Relaxed crystal structures

ZrTi2Nb (P4/mmm), relaxed in r2SCAN:
{"group": "P4/mmm", "cell": {"a": 4.771, "c": 3.38}, "sites": [["Zr", "1a", 0, 0, 0], ["Ti", "2e", 0, 0.5, 0.5], ["Nb", "1c", 0.5, 0.5, 0]]}

ZrTi2Nb (P-3m1), relaxed in r2SCAN:
{"group": "P-3m1", "cell": {"a": 4.699, "c": 11.972}, "sites": [["Nb", "1a", 0, 0, 0], ["Nb", "2d", "1/3", "2/3", 0.0933], ["Ti", "2d", "2/3", "1/3", 0.1384], ["Zr", "2c", 0, 0, 0.2487], ["Ti", "2d", "1/3", "2/3", 0.3635], ["Ti", "2d", "2/3", "1/3", 0.3843], ["Zr", "1b", 0, 0, 0.5]]}

ZrTi2Nb (Pmm2), relaxed in r2SCAN:
{"group": "Pmm2", "cell": {"a": 3.433, "b": 4.479, "c": 4.914}, "sites": [["Zr", "1a", 0, 0, 0.2], ["Ti", "1c", 0.5, 0, 0.6976], ["Nb", "1b", 0, 0.5, 0.7725], ["Ti", "1d", 0.5, 0.5, 0.3121]]}

ZrTi2Nb (P-3m1), relaxed in r2SCAN:
{"group": "P-3m1", "cell": {"a": 4.76, "c": 70.369}, "sites": [["Nb", "2d", "2/3", "1/3", 0.0061], ["Nb", "2c", 0, 0, 0.0195], ["Nb", "2d", "1/3", "2/3", 0.033], ["Nb", "2d", "2/3", "1/3", 0.0453], ["Nb", "2c", 0, 0, 0.0586], ["Nb", "2d", "1/3", "2/3", 0.0724], ["Nb", "2d", "2/3", "1/3", 0.0839], ["Nb", "2c", 0, 0, 0.0982], ["Nb", "2d", "1/3", "2/3", 0.1128], ["Ti", "2d", "2/3", "1/3", 0.1216], ["Zr", "2c", 0, 0, 0.1394], ["Ti", "2d", "1/3", "2/3", 0.1592], ["Ti", "2d", "2/3", "1/3", 0.1622], ["Zr", "2c", 0, 0, 0.1818], ["Ti", "2d", "1/3", "2/3", 0.2027], ["Ti", "2d", "2/3", "1/3", 0.2035], ["Zr", "2c", 0, 0, 0.2243], ["Ti", "2d", "1/3", "2/3", 0.2454], ["Ti", "2d", "2/3", "1/3", 0.2456], ["Zr", "2c", 0, 0, 0.2667], ["Ti", "2d", "1/3", "2/3", 0.2879], ["Ti", "2d", "2/3", "1/3", 0.2879], ["Zr", "2c", 0, 0, 0.3091], ["Ti", "2d", "1/3", "2/3", 0.3303], ["Ti", "2d", "2/3", "1/3", 0.3303], ["Zr", "2c", 0, 0, 0.3515], ["Ti", "2d", "1/3", "2/3", 0.3727], ["Ti", "2d", "2/3", "1/3", 0.3727], ["Zr", "2c", 0, 0, 0.3939], ["Ti", "2d", "1/3", "2/3", 0.4151], ["Ti", "2d", "2/3", "1/3", 0.4151], ["Zr", "2c", 0, 0, 0.4363], ["Ti", "2d", "1/3", "2/3", 0.4574], ["Ti", "2d", "2/3", "1/3", 0.4574], ["Zr", "2c", 0, 0, 0.4788], ["Ti", "2d", "1/3", "2/3", 0.5]]}

ZrTi2Nb (P21/m), relaxed in r2SCAN:
{"group": "P2_1/m", "cell": {"a": 2.967, "b": 4.757, "c": 108.748, "beta": 89.91}, "sites": [["Ti", "2e", -0.0002, 0.25, 0.0063], ["Zr", "2e", 0.4993, 0.75, 0.0191], ["Ti", "2e", -0.0012, 0.25, 0.0318], ["Ti", "2e", -0.0016, 0.75, 0.0445], ["Zr", "2e", 0.4979, 0.25, 0.0573], ["Ti", "2e", -0.0027, 0.75, 0.07], ["Ti", "2e", -0.003, 0.25, 0.0827], ["Zr", "2e", 0.4965, 0.75, 0.0955], ["Ti", "2e", -0.0041, 0.25, 0.1082], ["Ti", "2e", -0.0044, 0.75, 0.1209], ["Zr", "2e", 0.495, 0.25, 0.1336], ["Ti", "2e", -0.0055, 0.75, 0.1464], ["Ti", "2e", -0.0059, 0.25, 0.1591], ["Zr", "2e", 0.4935, 0.75, 0.1718], ["Ti", "2e", -0.0071, 0.25, 0.1846], ["Ti", "2e", -0.0075, 0.75, 0.1972], ["Zr", "2e", 0.4919, 0.25, 0.21], ["Ti", "2e", -0.0087, 0.75, 0.2227], ["Ti", "2e", -0.0093, 0.25, 0.2354], ["Zr", "2e", 0.4901, 0.75, 0.2482], ["Ti", "2e", -0.0106, 0.25, 0.2609], ["Ti", "2e", -0.0112, 0.75, 0.2736], ["Zr", "2e", 0.4881, 0.25, 0.2864], ["Ti", "2e", -0.0127, 0.75, 0.2991], ["Ti", "2e", -0.013, 0.25, 0.3117], ["Zr", "2e", 0.4861, 0.75, 0.3246], ["Ti", "2e", -0.0165, 0.25, 0.3371], ["Ti", "2e", -0.0075, 0.75, 0.3499], ["Zr", "2e", 0.492, 0.25, 0.3623], ["Ti", "2e", -0.052, 0.75, 0.3759], ["Nb", "2e", 0.2455, 0.25, 0.3879], ["Nb", "2e", 0.5633, 0.75, 0.3991], ["Nb", "2e", 0.9189, 0.25, 0.4111], ["Nb", "2e", 0.2664, 0.75, 0.4229], ["Nb", "2e", 0.6092, 0.25, 0.4348], ["Nb", "2e", 0.9539, 0.75, 0.4466], ["Nb", "2e", 0.2962, 0.25, 0.4585], ["Nb", "2e", 0.6401, 0.75, 0.4703], ["Nb", "2e", 0.9861, 0.25, 0.4822], ["Nb", "2e", 0.3287, 0.75, 0.494]]}

ZrTi2Nb (F-43m), relaxed in r2SCAN:
{"group": "F-43m", "cell": {"a": 6.731}, "sites": [["Ti", "4a", 0, 0, 0], ["Ti", "4c", 0.25, 0.25, 0.25], ["Zr", "4b", 0.5, 0.5, 0.5], ["Nb", "4d", 0.75, 0.75, 0.75]]}

ZrTi2Nb (Pbcm), relaxed in r2SCAN:
{"group": "Pbcm", "cell": {"a": 52.369, "b": 4.956, "c": 4.675}, "sites": [["Zr", "4d", 0.0199, -0.0008, 0.25], ["Zr", "4d", 0.1166, 0.4988, 0.25], ["Zr", "4d", 0.1565, 0.0051, 0.25], ["Zr", "4d", 0.2536, 0.4943, 0.25], ["Ti", "4d", 0.2893, 0.9345, 0.25], ["Ti", "4d", 0.3164, 0.4229, 0.25], ["Ti", "4d", 0.3444, 0.9239, 0.25], ["Ti", "4d", 0.3726, 0.4234, 0.25], ["Ti", "4d", 0.4009, 0.9233, 0.25], ["Ti", "4d", 0.4293, 0.4229, 0.25], ["Ti", "4d", 0.4576, 0.9224, 0.25], ["Ti", "4d", 0.4859, 0.4222, 0.25], ["Nb", "4d", 0.0546, 0.5001, 0.25], ["Nb", "4d", 0.0819, 0.0005, 0.25], ["Nb", "4d", 0.1911, 0.5, 0.25], ["Nb", "4d", 0.2185, 0.9953, 0.25]]}
